Tetragonal K2MnF2Cl4 from first principles

This crystal was modelled from Cs2MnF2Cl4 (Fmmm; itself a constructed crystal) by replacing Cs by K.

How was it computed?
The geometry is from HSE06 (our DFT code, 420 eV cutoff) under symmetry constraints. Single-point runs followed with G0W0@HSE06 (VASP).

Computing times, on virtual CPUs of a shared AMD EPYC server
Method | k-points | One run
HSE06 (our DFT code) | 4×4×4 | 65 s on 2 CPUs
r2SCAN (our DFT code) | 4×4×4 | 43 s on 1 CPU
r2SCAN+SOC (VASP) | 4×4×4 | not given
rMS-RPBEl (VASP) | 4×4×4 | not given
G0W0@HSE06 (VASP) | 2×2×2 | not given
evGW0@r2SCAN (VASP) | 2×2×2 | not given
PBEsol+DMFT (w2dynamics) | 6×6×6 | not given
One run is the wall time to compute the 9-atom cell from scratch, at fixed geometry with those k-points, plus any analysis of its bands, orbitals and charges, which differs between methods. DMFT's k-points and times are for primitive cells, which can have fewer atoms, and one run covers its bands and all the iterations of its loop.

A machine-learned potential finds that this structure, once disturbed, distorts and gains at least 15 meV per atom. The G0W0@HSE06 gap is rough, as its basis and k-mesh aren't fully converged. The formation energy's elemental references include antiferromagnetic fcc Mn. Bulk K2MnF2Cl4 was computed with parallel spins. At its relaxed geometry under PBEsol, the lower of two antiparallel starts ends within 15 meV per magnetic atom, so the true order is left open.

What does the calculation predict?
Method | Band gap (eV) | Formation energy (eV/atom) | Spin moment per atom (μB) | Volume per atom (Å³)
HSE06 | 2.04 | −1.914 | 0.33 | 23.96
G0W0@HSE06 | 4.05 | n/a | n/a | n/a

The self-consistent evGW0@r2SCAN in the program VASP gives a band gap of 4.50 eV. rMS-RPBEl in the program VASP disagrees on the volume per atom, giving 27.37 Å³. Dynamical mean-field theory (PBEsol+DMFT in w2dynamics; U = 6.8 eV and J = 0.76 eV on Mn d; a static U of 4 eV on Cl p and 12 eV on F p) describes the paramagnet at 600 K. Such results depend on U and J, and a gap is typically 0.6 eV off. The paramagnet is an insulator, whose states are 11% Mn d just below the gap and 51% just above. It has a gap of about 1.7 eV and unscreened d moments of up to 3.1 μB.

What is known of its stability?
At 0 K, HSE06 finds it unstable, with imaginary vibration at the zone centre (down to 49i cm⁻¹).

Where are the atoms?
The crystal is tetragonal (I4/mmm). Its primitive cell in POSCAR format:
K2MnF2Cl4
1.0
0 4.8571 4.5697
4.8571 0 4.5697
4.8571 4.8571 0
F Cl Mn K
2 4 1 2
Direct
0.1954 0.1954 0.8046
0.8046 0.8046 0.1954
0.7648 0.2352 0.2352
0.2352 0.7648 0.7648
0.2352 0.7648 0.2352
0.7648 0.2352 0.7648
0 0 0
0.25 0.25 0.25
0.75 0.75 0.75